Relaxed crystal structures

ScIBr2 (C2/m), relaxed in rev-vdW-DF2:
{"group": "C2/m", "cell": {"a": 6.691, "b": 12.158, "c": 6.729, "beta": 105.57}, "sites": [["Sc", "4g", 0, 0.1702, 0], ["I", "4i", 0.2298, 0, 0.2607], ["Br", "8j", 0.2402, 0.3203, 0.2354]]}

PbIBr (Pnma), relaxed in rev-vdW-DF2:
{"group": "Pnma", "cell": {"a": 8.674, "b": 4.441, "c": 10.532}, "sites": [["Pb", "4c", 0.3334, 0.25, 0.1546], ["Br", "4c", 0.1585, 0.25, 0.446], ["I", "4c", -0.0018, 0.25, 0.83]]}

Cs4IBr3 (Im-3m), relaxed in rev-vdW-DF2:
{"group": "Im-3m", "cell": {"a": 8.701}, "sites": [["Cs", "8c", 0.25, 0.25, 0.25], ["I", "2a", 0, 0, 0], ["Br", "6b", 0, 0.5, 0.5]]}

CsBr (Pm-3m), relaxed in rev-vdW-DF2:
{"group": "Pm-3m", "cell": {"a": 4.272}, "sites": [["Cs", "1a", 0, 0, 0], ["Br", "1b", 0.5, 0.5, 0.5]]}

Rb4IBr3 (Pm-3m), relaxed in rev-vdW-DF2:
{"group": "Pm-3m", "cell": {"a": 7.005}, "sites": [["I", "1a", 0, 0, 0], ["Br", "3c", 0, 0.5, 0.5], ["Rb", "1b", 0.5, 0.5, 0.5], ["Rb", "3d", 0.5, 0, 0]]}

Rb4IBr3 (Im-3m), relaxed in rev-vdW-DF2:
{"group": "Im-3m", "cell": {"a": 8.35}, "sites": [["Rb", "8c", 0.25, 0.25, 0.25], ["I", "2a", 0, 0, 0], ["Br", "6b", 0, 0.5, 0.5]]}

Tl2IBr (Fm-3m), relaxed in rev-vdW-DF2:
{"group": "Fm-3m", "cell": {"a": 8.19}, "sites": [["Tl", "8c", 0.25, 0.25, 0.25], ["I", "4a", 0, 0, 0], ["Br", "4b", 0.5, 0.5, 0.5]]}

AcIBr2 (P21/m), relaxed in rev-vdW-DF2:
{"group": "P2_1/m", "cell": {"a": 8.364, "b": 4.77, "c": 8.595, "beta": 124.42}, "sites": [["Ac", "2e", 0.3345, 0.25, 0.6699], ["I", "2e", 0.3407, 0.25, 0.2679], ["Br", "2e", 0.6976, 0.25, 0.1008], ["Br", "2e", 0.9188, 0.25, 0.6078]]}

Cs3ScBr6 (R-3), relaxed in rev-vdW-DF2:
{"group": "R-3", "cell": {"a": 8.662, "c": 18.81}, "sites": [["Sc", "3a", 0, 0, 0], ["Cs", "3b", 0, 0, 0.5], ["Cs", "6c", 0, 0, 0.2446], ["Br", "18f", 0.2228, 0.2728, 0.0808]]}

Cs4IBr3 (Pm-3m), relaxed in rev-vdW-DF2:
{"group": "Pm-3m", "cell": {"a": 7.365}, "sites": [["I", "1a", 0, 0, 0], ["Br", "3c", 0, 0.5, 0.5], ["Cs", "1b", 0.5, 0.5, 0.5], ["Cs", "3d", 0.5, 0, 0]]}

Cs5IBr4 (C2/m), relaxed in rev-vdW-DF2:
{"group": "C2/m", "cell": {"a": 18.37, "b": 6.112, "c": 7.528, "beta": 105.89}, "sites": [["I", "2a", 0, 0, 0], ["Br", "4i", 0.2008, 0, 0.7995], ["Br", "4i", 0.4001, 0, 0.6015], ["Cs", "2c", 0, 0, 0.5], ["Cs", "4i", 0.2035, 0, 0.3078], ["Cs", "4i", 0.3955, 0, 0.1048]]}
